Relaxed structures: amorphous SiO2/HfO2 with an oxide layer of 50% Tc and 50% Y

Each slab has the added oxide between SiO2 below and HfO2 above. Learned potentials melted, quenched and relaxed it. DFT then relaxed only its middle, for up to 12 steps.

A slab (Hf24O116Si24Tc4Y4), relaxed in r2SCAN:
172
Lattice="10.5 0 0 0 10.5 0 0 0 31" pbc="T T F"
O 6.931 1.698 5.267
O 6.355 4.455 5.497
O 7.755 9.486 5.491
O 8.863 3.273 5.616
O 6.727 7.056 5.766
Si 7.271 3.165 5.911
O 9.401 7.14 5.854
Si 6.895 0.259 6.069
O 0.881 2.665 6.104
O 5.298 10.439 6.071
O 4.234 6.1 6.181
Si 8.002 7.991 6.153
Si 5.842 5.8 6.312
O 1.516 6.285 6.32
O 3.029 1.208 6.689
O 3.01 3.944 6.711
Si 10.006 3.238 6.753
Si 2.876 5.554 6.905
Si 10.464 6.344 6.86
Si 2.219 2.569 7.023
O 10.113 4.796 7.199
Si 4.367 0.51 7.274
O 7.133 3.147 7.524
O 7.339 0.576 7.627
O 8.03 8.326 7.737
O 6.109 5.636 7.899
O 9.803 2.257 8.072
O 5.075 1.674 8.177
O 4.183 9.731 8.236
O 10.271 7.116 8.284
Si 6.678 1.872 8.394
O 2.779 5.827 8.505
O 1.797 2.549 8.603
Si 8.895 7.682 8.942
Si 0.446 1.941 9.283
Si 6.288 6.368 9.335
O 5.349 7.699 9.378
O 7.886 6.566 9.548
Si 4.686 9.155 9.642
O 0.993 0.436 9.793
O 7 2.122 9.934
Si 2.619 5.537 10.063
O 9.108 8.718 10.147
O 3.308 9.414 10.444
O 1.073 5.328 10.51
O 5.769 9.992 10.49
O 10.409 2.633 10.616
O 3.524 4.289 10.605
O 5.874 5.434 10.57
Si 1.823 9.899 10.749
O 1.046 8.481 10.771
O 3.179 6.811 10.913
Si 10.086 8.338 11.371
Si 6.902 2.393 11.533
Si 4.844 4.631 11.514
O 9.841 6.778 11.911
O 8.231 3.156 11.991
O 5.597 3.279 11.954
Si 0.506 5.598 12.009
Si 9.823 2.84 12.136
Si 5.964 10.141 12.113
O 6.836 0.986 12.31
O 1.936 10.314 12.338
Si 3.187 6.715 12.542
O 10.4 4.285 12.666
O 6.637 8.837 12.722
O 9.783 9.194 12.667
O 4.358 5.577 12.788
O 4.53 10.445 12.822
O 1.711 6.148 12.957
O 10.173 1.675 13.127
O 3.357 8.144 13.265
Si 3.17 9.785 13.33
Y 8.254 7.944 13.663
Y 0.147 0.01 14.345
O 3.047 2.466 14.264
O 7.114 6.218 14.644
O 2.631 10.307 14.77
O 8.827 9.185 15.198
O 5.091 0.902 15.33
O 9.944 6.393 15.319
O 1.527 4.494 15.48
Tc 3.695 1.776 15.651
O 10.232 1.134 16.105
O 6.776 4.007 16.105
Tc 0.16 5.127 16.236
Tc 6.69 5.674 16.222
O 9.522 3.846 16.496
O 5.082 6.411 16.461
O 4.36 3.153 16.614
O 0.731 8.797 16.633
O 2.628 1.255 16.982
Y 9.288 8.685 17.206
O 7.915 6.359 17.26
O 4.508 9.608 17.304
O 7.24 10.168 17.401
Hf 9.566 1.906 17.696
Y 2.217 9.681 17.666
O 0.63 5.642 17.851
Tc 5.821 10.052 18.327
O 5.87 4.923 18.391
Hf 4.396 6.54 18.499
O 5.35 1.274 18.63
O 3.149 4.917 18.608
O 9.687 0.1 18.661
Hf 4.451 3.334 18.652
O 2.846 7.757 18.725
O 5.884 8.118 18.771
O 0.309 2.809 18.936
O 8.127 2.756 18.963
O 9.593 8.071 19.425
Hf 1.335 4.494 19.63
O 2.854 2.743 19.767
Hf 7.409 4.509 19.753
O 2.492 10.032 19.933
O 9.578 4.898 20.036
O 6.301 10.041 20.115
O 5.667 3.359 20.308
O 4.6 6.548 20.448
O 1.262 6.291 20.613
Hf 9.637 9.919 20.572
O 7.53 6.334 20.654
Hf 2.602 8.034 20.733
Hf 9.662 2.579 20.823
Hf 9.67 6.811 20.894
Hf 6.163 7.928 20.863
O 0.451 0.938 21.05
O 8.322 0.932 21.023
Hf 2.538 1.242 21.027
Hf 6.323 1.578 21.019
O 4.474 1.088 21.401
O 0.907 3.551 21.426
O 0.71 8.701 21.419
O 8.092 8.717 21.445
O 7.865 3.449 21.472
O 4.369 8.776 21.481
O 2.656 2.269 23.04
O 6.158 2.27 23.039
O 9.654 2.263 23.037
O 2.65 7.518 23.037
O 6.157 7.52 23.035
O 9.659 7.513 23.035
O 2.656 4.794 23.228
O 6.156 4.796 23.226
O 9.656 4.789 23.231
O 2.656 10.044 23.229
O 6.155 10.046 23.226
O 9.657 10.04 23.228
Hf 0.906 3.675 23.52
Hf 4.406 3.679 23.52
Hf 7.905 3.676 23.521
Hf 0.905 8.924 23.521
Hf 4.404 8.93 23.518
Hf 7.905 8.927 23.516
Hf 2.656 1.011 24.621
Hf 6.157 1.012 24.62
Hf 9.656 1.009 24.62
Hf 2.655 6.262 24.619
Hf 6.156 6.263 24.616
Hf 9.656 6.261 24.62
O 0.904 2.301 24.991
O 4.406 2.304 24.991
O 7.906 2.303 24.995
O 0.907 5.11 25.046
O 4.406 5.113 25.046
O 7.903 5.113 25.046
O 0.903 7.551 24.996
O 4.404 7.554 24.987
O 7.905 7.554 24.987
O 0.906 10.36 25.047
O 4.407 10.362 25.047
O 7.905 10.361 25.043

A slab (Hf24O116Si24Tc4Y4), relaxed in r2SCAN:
172
Lattice="10.5 0 0 0 10.5 0 0 0 31" pbc="T T F"
O 0.493 5.216 5.202
O 2.573 7.153 5.39
O 10.473 7.84 5.645
O 10.097 2.412 5.806
Si 1.056 6.641 5.828
O 5.292 7.533 5.91
O 3.752 9.564 5.942
O 7.954 8.522 6.055
Si 0.107 3.94 6.194
Si 3.743 7.962 6.242
O 7.368 5.939 6.27
O 5.491 1.182 6.409
Si 6.806 7.455 6.526
O 10.063 10.273 6.532
Si 9.496 8.738 6.598
O 2.925 1.389 6.681
Si 4.159 0.345 6.834
O 8.011 1.134 6.942
Si 9.605 1.288 6.914
O 1.523 3.655 6.898
O 6.892 3.44 7.062
O 9.396 4.462 7.132
Si 6.64 1.864 7.34
Si 7.82 4.749 7.295
O 1.114 6.364 7.42
Si 2.595 2.684 7.572
O 3.295 7.754 7.807
O 3.906 3.559 7.891
O 6.683 7.696 8.137
O 9.544 8.254 8.159
O 10.08 1.79 8.408
O 5.128 5.672 8.359
O 4.412 10.347 8.371
Si 2.109 6.927 8.552
O 7.615 5.301 8.814
O 6.284 1.548 8.905
O 2.072 2.208 9.008
Si 4.027 4.717 9.012
Si 6.416 6.373 9.022
O 0.821 10.214 9.166
O 2.715 5.626 9.285
Si 0.77 1.325 9.4
Si 0.014 8.813 9.396
Si 5.279 0.469 9.587
O 1.234 7.765 9.61
O 4.37 4.129 10.477
O 6.068 9.857 10.472
O 4.253 1.199 10.587
O 6.199 6.675 10.563
O 9.624 8.978 10.738
O 0.528 1.672 10.943
O 0.105 6.128 11.749
Si 4.113 4.197 12.078
Si 6.223 9.645 12.09
Si 4.134 1.256 12.198
Si 6.009 6.634 12.153
Si 9.364 9.438 12.278
Si 0.98 1.249 12.441
O 7.805 9.857 12.439
O 2.577 0.878 12.538
O 2.572 4.287 12.575
O 4.88 5.543 12.594
O 5.701 8.174 12.562
O 4.592 2.75 12.669
O 10.456 0.029 12.79
O 5.21 0.201 12.805
O 7.383 6.199 12.857
O 9.631 8.14 13.232
Tc 0.199 6.607 13.334
O 0.773 2.503 13.428
O 1.659 7.394 13.524
Si 1.7 3.763 13.867
O 7.823 3.911 14.137
O 0.656 5.011 14.128
Si 7.737 5.478 14.263
O 9.192 6.229 14.687
O 2.502 3.456 15.197
O 6.943 0.819 15.371
O 4.921 3.678 15.616
O 6.899 5.954 15.573
Y 6.95 2.843 15.762
O 7.541 8.447 16.348
O 2.42 5.514 16.633
Hf 8.79 6.903 16.622
O 3.39 0.375 16.68
Tc 3.639 4.231 16.696
O 9.473 0.263 16.906
O 8.846 3.487 16.928
Hf 7.525 10.422 16.947
Y 5.781 7.239 17.123
O 3.644 8.037 17.152
O 10.368 7.971 17.156
O 10.253 5.49 17.504
O 4.764 5.295 17.62
O 3.268 3.073 17.844
O 5.504 9.61 17.769
Tc 3.708 9.718 17.825
O 7.072 1.732 17.956
O 7.565 6.389 18.096
O 1.871 9.244 18.25
O 0.347 2.51 18.291
Tc 9.882 3.872 18.259
Y 1.527 6.73 18.317
Hf 10.237 9.659 18.28
O 8.305 9.437 18.885
O 8.657 3.91 19.54
O 0.925 4.671 19.549
O 3.628 10.407 19.551
O 0.504 0.157 19.945
Hf 6.966 2.032 19.893
O 0.328 7.935 19.863
O 5.874 3.726 20.02
Y 7.007 5.604 20.012
O 2.922 7.446 20.016
O 5.708 7.487 19.986
O 6.155 0.207 20.172
Hf 1.978 9.198 20.428
Hf 7.282 8.883 20.533
O 8.556 1.614 20.891
O 8.26 7.04 20.933
O 3.131 2.785 21.181
Hf 1.533 4.083 21.337
Hf 4.312 7.212 21.521
Hf 4.749 0.235 21.622
Hf 10.014 0.624 21.64
O 3.26 5.369 21.584
Hf 4.682 3.861 21.67
Hf 10.009 7.519 21.669
O 8.808 9.378 21.688
O 3.444 9.183 21.846
O 5.745 2.057 22.048
O 5.788 5.702 22.023
O 0.653 2.297 22.081
O 0.582 5.793 22.104
O 0.784 9.193 22.131
O 5.942 9.175 22.131
O 9.927 0.45 23.76
O 4.676 0.452 23.764
O 4.676 3.956 23.767
O 9.928 3.951 23.756
O 9.925 7.45 23.757
O 4.676 7.452 23.767
O 1.956 0.449 23.964
O 7.206 0.448 23.951
O 1.958 3.948 23.961
O 7.207 3.949 23.952
O 7.203 7.447 23.959
O 1.957 7.451 23.962
Hf 0.844 2.198 24.246
Hf 6.091 2.198 24.242
Hf 0.844 5.699 24.242
Hf 6.089 5.696 24.25
Hf 0.843 9.198 24.245
Hf 6.091 9.199 24.244
Hf 8.677 0.446 25.343
Hf 8.679 3.946 25.341
Hf 8.68 7.445 25.343
Hf 3.43 0.449 25.352
Hf 3.429 3.948 25.353
Hf 3.429 7.449 25.354
O 4.726 2.202 25.718
O 9.975 2.201 25.716
O 4.726 5.699 25.728
O 9.975 5.696 25.713
O 4.728 9.201 25.723
O 9.976 9.195 25.717
O 2.284 2.199 25.778
O 7.533 2.196 25.765
O 2.283 5.699 25.773
O 7.534 5.694 25.771
O 2.285 9.199 25.777
O 7.535 9.2 25.766

A slab (Hf24O116Si24Tc4Y4), relaxed in r2SCAN:
172
Lattice="10.5 0 0 0 10.5 0 0 0 31" pbc="T T F"
O 1.396 0.926 5.27
O 4.021 1.155 5.311
O 2.792 8.955 5.316
O 6.609 2.054 5.465
O 0.823 3.657 5.575
Si 2.76 0.124 5.73
O 9.337 1.757 5.717
O 4.731 3.863 5.84
O 4.261 6.503 5.766
Si 0.438 2.083 5.96
Si 5.057 2.26 5.997
Si 2.963 7.455 6.147
O 1.676 6.366 6.164
O 9.622 5.495 6.376
Si 7.914 2.068 6.47
Si 0.707 5.04 6.513
Si 5.08 5.308 6.565
O 6.716 5.609 6.577
Si 8.201 5.135 7.146
O 8.079 3.522 7.174
O 2.84 0.066 7.349
O 0.707 1.94 7.542
O 5.08 1.998 7.61
O 3.342 8.028 7.624
O 7.493 1.018 7.661
O 5.368 9.921 7.924
O 1.086 4.467 8.026
O 4.499 5.243 8.094
Si 3.788 9.513 8.117
Si 6.01 0.874 8.339
O 8.447 5.785 8.603
Si 0.792 3.009 8.745
O 2.14 2.564 9.469
O 10.079 3.198 9.703
Si 4.155 5.481 9.651
O 3.375 9.887 9.653
O 6.087 0.812 9.987
O 2.674 6.124 10.057
Si 8.801 5.588 10.191
O 5.37 6.357 10.193
O 4.211 4.011 10.345
O 6.316 8.731 10.444
O 10.423 5.792 10.473
Si 2.929 3.131 10.751
O 8.283 4.157 10.874
O 7.944 6.726 10.96
Si 3.181 0.155 11.075
Si 1.449 5.694 11.077
Si 6.382 7.237 11.076
Si 9.478 3.062 11.199
Si 5.993 10.136 11.165
O 9.725 1.45 11.331
O 3.362 1.749 11.437
O 1.608 10.374 11.449
O 1.873 4.151 11.493
O 4.509 10.106 11.864
Si 0.231 0.407 12.117
O 1.401 6.601 12.438
O 9.715 9.676 12.407
O 7.075 10.28 12.368
O 10.022 3.602 12.615
O 6.004 7.182 12.62
O 4.335 3.897 13.298
Si 8.364 9.976 13.293
O 0.653 1.124 13.519
O 8.598 0.875 14.114
Si 9.916 4.191 14.116
Si 1.404 6.447 14.06
Y 7.311 6.785 14.197
O 8.68 5.166 14.293
O 3.038 6.187 14.406
O 8.335 8.748 14.359
O 0.793 4.992 14.465
Si 10.052 1.315 14.7
Tc 4.161 4.809 14.686
O 0.876 7.619 14.988
O 9.969 2.891 15.149
O 5.669 5.5 15.136
O 5.758 8.726 15.566
O 10.417 0.302 15.897
O 3.616 3.812 15.912
O 6.76 3.063 16.044
Y 9.759 8.547 16.278
O 7.825 7.022 16.451
O 3.773 10.433 16.505
O 3.498 7.685 16.686
Tc 4.628 9.025 16.784
O 6.381 0.621 17.127
Tc 6.989 2.162 17.436
O 10.413 6.672 17.472
O 8.688 2.037 17.774
O 5.645 6.088 17.754
O 8.275 4.775 17.91
Hf 1.863 7.204 17.869
Y 0.148 0.769 17.995
Tc 7.305 6.256 17.962
O 1.209 9.126 18.046
Hf 10.412 4.714 18.107
O 1.87 5.136 18.106
O 9.013 9.665 18.094
O 5.298 8.952 18.407
O 0.72 2.877 18.663
O 6.122 2.914 18.776
O 7.834 7.53 18.963
O 2.577 7.38 19.68
O 3.561 2.636 20.023
O 0.046 5.11 20.019
O 6.676 5.398 19.999
Hf 8.682 9.391 20.041
O 6.971 0.228 20.087
O 10.363 0.245 20.128
Hf 1.949 3.904 20.069
O 3.595 5.125 20.155
O 3.556 10.313 20.264
Hf 5.208 3.99 20.373
Y 1.553 9.173 20.458
Hf 5.398 9.392 20.518
O 10.036 8.01 20.6
O 7.214 8.379 21.121
O 4.898 7.693 21.419
O 1.54 2.492 21.485
O 8.718 2.511 21.494
Hf 3.426 1.302 21.599
Hf 3.283 6.538 21.61
O 5.45 2.513 21.692
Hf 0.026 6.387 21.655
Hf 6.833 6.499 21.671
Hf 7.131 1.376 21.753
Hf 10.362 1.425 21.771
O 1.714 5.099 22.019
O 8.666 5.701 22.147
O 1.683 7.662 22.058
O 5.242 0.022 22.179
O 1.713 0.099 22.189
O 5.214 5.21 22.156
O 8.731 10.469 22.154
O 3.458 1.171 23.807
O 6.948 1.171 23.808
O 10.449 1.171 23.805
O 3.457 6.419 23.806
O 6.95 6.421 23.806
O 10.453 6.422 23.805
O 3.455 3.89 23.996
O 6.957 3.891 23.998
O 10.453 3.891 23.994
O 3.452 9.141 24.005
O 6.947 9.14 24.007
O 10.449 9.142 24.008
Hf 1.704 5.005 24.283
Hf 5.205 5.007 24.283
Hf 8.704 5.005 24.284
Hf 1.7 10.253 24.289
Hf 5.2 10.258 24.294
Hf 8.697 10.254 24.291
Hf 3.453 2.419 25.39
Hf 6.953 2.42 25.392
Hf 10.451 2.418 25.388
Hf 3.451 7.665 25.394
Hf 6.947 7.665 25.395
Hf 10.449 7.664 25.394
O 1.701 1.119 25.761
O 5.201 1.123 25.77
O 8.698 1.119 25.764
O 1.702 3.561 25.808
O 5.203 3.565 25.809
O 8.705 3.563 25.814
O 1.7 6.366 25.761
O 5.202 6.368 25.765
O 8.701 6.368 25.763
O 1.7 8.808 25.817
O 5.198 8.812 25.823
O 8.697 8.809 25.819

A slab (Hf24O116Si24Tc4Y4), relaxed in r2SCAN:
172
Lattice="10.5 0 0 0 10.5 0 0 0 31" pbc="T T F"
O 1.267 0.123 5.369
O 2.345 2.781 5.541
O 0.49 7.967 5.473
O 6.557 0.323 5.563
O 9.202 10.196 5.61
O 3.813 0.568 5.681
O 9.549 5.747 5.862
Si 0.176 9.542 5.941
Si 2.338 1.19 5.998
O 1.743 5.409 6.026
O 5.148 8.707 5.97
O 7.135 4.186 6.187
Si 5.132 10.328 6.226
O 4.388 4.452 6.254
Si 0.481 6.482 6.259
O 7.004 6.656 6.282
Si 2.765 4.144 6.396
Si 7.849 10.387 6.494
Si 8.097 5.47 6.562
Si 6.256 7.944 6.901
Si 5.749 4.013 7.077
O 7.51 8.94 7.165
O 1.971 1.234 7.582
O 5.652 2.505 7.631
O 0.181 9.492 7.555
O 7.8 0.941 7.756
O 0.517 6.892 7.833
O 5.297 0.058 7.852
O 2.685 3.723 7.966
O 8.501 5.274 8.138
O 5.387 7.601 8.232
Si 6.307 1.23 8.403
O 5.978 4.854 8.468
Si 0.326 8.301 8.623
Si 2.272 2.344 8.712
Si 7.356 5.17 9.29
O 9.495 8.385 9.51
O 0.976 2.832 9.601
O 1.621 8.41 9.594
O 3.22 1.593 9.786
Si 5.453 7.241 9.784
O 6.253 1.351 10.039
O 4.13 6.343 9.987
O 6.89 6.51 10.069
O 7.99 4.247 10.467
O 5.562 8.504 10.811
O 9.629 6.284 10.935
O 2.102 4.785 11.011
Si 9.482 7.895 11.049
Si 1.17 3.449 11.1
Si 1.766 8.544 11.215
Si 2.845 1.057 11.299
Si 3.279 5.872 11.277
Si 9.04 4.913 11.54
O 2.245 10.069 11.459
Si 5.816 1.257 11.638
O 8.202 8.555 11.71
O 10.249 3.856 11.777
O 2.65 7.298 11.803
O 1.878 2.22 11.929
O 0.279 8.431 11.852
O 4.277 0.935 11.987
Si 6.638 8.76 12.019
O 4.4 5.107 12.163
O 5.919 2.773 12.336
O 6.543 10.399 12.268
O 8.304 5.38 12.898
Si 5.034 3.965 13.134
O 6.434 7.465 13.063
Si 7.114 6.13 13.733
O 6.137 4.832 14.02
O 3.885 3.486 14.119
O 4.807 9.221 14.451
O 2.145 7.813 14.618
O 6.193 1.206 14.758
O 3.387 1.09 14.904
O 7.743 6.586 15.147
Tc 4.828 0.219 15.212
O 9.046 1.265 15.307
O 1.122 2.487 15.352
O 1.989 5.152 15.471
O 4.305 6.655 15.947
Tc 2.569 6.772 15.855
Y 7.18 2.869 16.018
Hf 3.051 3.261 15.964
O 10.068 6.41 16.225
Tc 10.244 2.001 16.28
O 5.063 3.282 16.48
O 9.433 3.418 16.797
O 4.908 0.063 16.93
Tc 8.53 6.378 16.885
O 7.266 4.966 16.985
O 2.059 7.487 17.316
O 2.927 1.757 17.418
O 7.966 7.93 17.418
O 0.193 1.029 17.6
O 6.964 1.652 17.685
O 3.113 4.443 17.715
Y 5.103 5.457 17.764
Hf 4.87 2.01 18.143
O 8.987 5.824 18.541
O 5.828 3.722 19.085
O 3.904 6.59 19.265
O 5.98 9.15 19.316
O 1.136 9.631 19.293
Hf 1.992 1.049 19.363
O 0.955 2.984 19.395
O 6.509 6.319 19.414
O 8.582 9.872 19.396
O 8.568 2.851 19.505
O 1.338 6.27 19.603
Hf 7.596 8.116 19.609
O 5.528 1.085 19.728
Hf 7.639 1.066 19.72
Hf 2.434 4.501 19.709
O 3.449 2.523 19.762
Hf 7.685 4.598 19.777
Hf 2.508 8.151 19.861
O 3.423 10.148 19.983
O 9.215 7.673 20.765
Hf 10.273 2.835 21.041
Hf 5.107 6.423 21.039
Hf 5.19 9.809 20.978
Y 10.229 9.753 20.998
Y 5.098 2.917 21.115
O 9.253 4.713 21.073
O 3.899 4.786 21.101
Hf 0.071 6.268 21.144
O 9.174 1.167 21.172
O 1.278 1.171 21.302
O 3.983 8.085 21.319
O 1.272 4.479 21.542
O 6.583 4.633 21.5
O 1.314 8.016 21.523
O 6.597 8.065 21.504
O 6.621 0.9 21.633
O 0.167 2.803 23.204
O 5.413 2.808 23.209
O 0.159 6.307 23.208
O 5.411 6.302 23.194
O 0.16 9.797 23.21
O 5.413 9.798 23.203
O 2.691 2.801 23.403
O 7.94 2.805 23.397
O 2.685 6.302 23.396
O 7.938 6.305 23.407
O 2.688 9.8 23.397
O 7.939 9.806 23.41
Hf 1.576 1.051 23.689
Hf 6.827 1.055 23.693
Hf 1.575 4.552 23.687
Hf 6.824 4.555 23.688
Hf 1.57 8.052 23.691
Hf 6.826 8.054 23.688
Hf 4.159 2.802 24.792
Hf 9.411 2.804 24.786
Hf 4.161 6.301 24.779
Hf 9.409 6.304 24.795
Hf 4.159 9.799 24.785
Hf 9.411 9.803 24.797
O 3.013 1.05 25.216
O 0.204 1.054 25.159
O 5.453 1.051 25.16
O 8.264 1.06 25.221
O 0.204 4.555 25.159
O 3.013 4.553 25.213
O 5.453 4.559 25.16
O 8.262 4.552 25.216
O 5.452 8.048 25.155
O 0.203 8.054 25.169
O 3.012 8.052 25.212
O 8.261 8.055 25.222

A slab (Hf24O116Si24Tc4Y4), relaxed in r2SCAN:
172
Lattice="10.5 0 0 0 10.5 0 0 0 31" pbc="T T F"
O 7.506 3.908 5.205
O 5.923 6.235 5.395
O 10.264 2.8 5.483
Si 8.931 3.667 5.992
O 4.933 3.802 6.039
Si 6.281 4.722 5.967
O 3.517 6.931 6.024
O 5.306 8.948 6.037
O 1.143 0.468 6.113
O 2.437 2.69 6.119
O 4.754 1.205 6.331
O 9.44 5.187 6.301
Si 5.055 7.336 6.261
Si 0.943 2.064 6.398
O 1.452 8.335 6.519
Si 3.985 2.627 6.668
O 1.377 5.684 6.844
Si 2.263 7.018 7.027
Si 4.836 10.209 6.996
Si 1.723 9.815 7.098
O 8.547 2.899 7.374
O 3.308 9.922 7.423
O 6.855 5.044 7.456
Si 10.419 5.594 7.523
O 5.298 7.05 7.848
O 0.447 2.175 7.968
O 3.798 2.827 8.272
O 10.167 6.987 8.299
O 5.816 10.239 8.301
Si 6.586 6.3 8.44
O 7.691 7.498 8.505
O 1.031 9.946 8.52
Si 9.658 3 8.553
O 2.628 7.058 8.608
O 10.247 4.505 8.705
Si 6.836 9.087 9.131
O 7.998 10.114 9.637
O 8.905 2.316 9.749
Si 3.492 3.178 9.819
O 2.918 4.674 9.809
O 6.457 5.575 9.838
Si 2.655 6.25 10.017
Si 10.214 6.966 9.985
Si 0.732 9.816 10.09
Si 8.725 0.855 10.435
O 2.5 2.028 10.428
O 5.949 8.499 10.374
O 10.385 8.497 10.408
O 1.112 6.305 10.547
O 10.272 0.474 10.665
O 8.883 6.357 10.737
O 4.718 3.159 10.905
O 3.863 6.881 10.926
O 2.168 9.95 10.874
Si 7.455 5.646 11.109
Si 2.649 0.841 11.54
Si 5.211 7.6 11.541
O 7.729 4.151 11.551
O 7.842 1.329 11.692
O 4.237 0.88 12.133
O 6.373 6.464 12.078
Si 4.711 2.49 12.396
Si 7.702 2.787 12.425
O 1.793 1.096 12.873
O 6.175 2.724 12.991
O 4.902 8.282 12.957
O 9.601 9.525 13.05
O 3.531 2.98 13.403
O 8.967 2.987 13.378
O 7.016 10.123 13.776
O 7.913 7.51 13.992
Si 2.275 2.104 14.089
Tc 8.392 9.164 14.157
O 1.06 3.135 14.329
Y 4.67 10.249 14.427
Y 5.76 6.7 14.475
Si 9.989 2.752 14.621
O 7.219 4.939 14.743
O 0.328 7.715 14.811
O 2.964 8.587 14.91
O 9.84 1.259 15.09
O 5.575 1.445 15.18
O 2.745 1.139 15.299
O 5.808 8.612 15.649
O 9.54 3.954 15.67
Tc 1.575 8.169 15.833
O 8.908 9.364 15.8
O 4.468 5.989 15.993
Tc 7.825 4.396 16.295
O 1.944 6.787 16.809
O 1.199 9.561 16.786
O 7.963 2.522 16.9
O 6.191 4.068 16.924
Hf 5.879 2.005 16.998
O 4.455 10.368 16.994
O 6.982 0.159 17.13
Y 9.351 0.702 17.087
O 8.241 5.75 17.166
Tc 5.904 9.233 17.352
O 3.924 2.557 17.468
Hf 2.611 0.966 17.55
O 0.749 1.697 17.575
Hf 3.764 6.014 17.823
O 7.297 8.223 17.782
O 4.673 7.883 17.951
O 2.572 4.625 19.049
O 5.838 2.023 19.141
Y 0.71 3.324 19.107
O 5.1 5.114 19.097
O 9.397 4.366 19.226
O 2.81 10.039 19.174
O 9.024 10.233 19.188
O 5.811 9.805 19.297
O 2.519 1.991 19.397
O 2.691 7.139 19.367
Hf 4.192 3.118 19.571
Hf 7.897 8.59 19.769
Hf 4.162 8.497 19.954
O 9.225 7.271 20.212
O 6.23 7.5 20.199
O 0.425 1.881 20.736
Hf 9.286 5.425 20.8
Hf 2.303 0.592 20.918
Hf 6.025 0.824 20.874
Hf 2.526 5.786 20.875
Hf 9.408 0.659 20.997
Hf 5.736 5.779 20.957
O 7.736 1.754 21.075
O 4.254 1.827 21.151
O 4.043 4.457 21.335
O 0.716 4.845 21.261
O 7.464 4.802 21.379
O 4.08 7.027 21.401
O 7.604 9.703 21.423
O 0.663 9.913 21.433
O 4.029 9.812 21.452
O 2.35 0.493 23.074
O 5.85 0.497 23.074
O 9.351 0.492 23.075
O 2.349 5.741 23.058
O 5.846 5.745 23.058
O 9.352 5.741 23.061
O 2.349 3.211 23.259
O 5.851 3.216 23.261
O 9.354 3.211 23.257
O 2.349 8.466 23.265
O 5.851 8.47 23.269
O 9.349 8.466 23.265
Hf 0.602 4.328 23.54
Hf 4.099 4.327 23.54
Hf 7.603 4.327 23.538
Hf 0.6 9.58 23.557
Hf 4.1 9.58 23.556
Hf 7.601 9.581 23.559
Hf 2.349 6.987 24.647
Hf 5.849 6.988 24.647
Hf 9.349 6.989 24.649
Hf 2.35 1.743 24.657
Hf 5.851 1.745 24.656
Hf 9.352 1.745 24.656
O 0.603 0.446 25.033
O 4.101 0.446 25.032
O 7.601 0.448 25.033
O 0.603 5.692 25.017
O 4.098 5.69 25.015
O 7.598 5.693 25.011
O 0.6 2.89 25.075
O 4.099 2.888 25.073
O 7.603 2.89 25.071
O 0.598 8.133 25.078
O 4.098 8.132 25.077
O 7.6 8.133 25.08
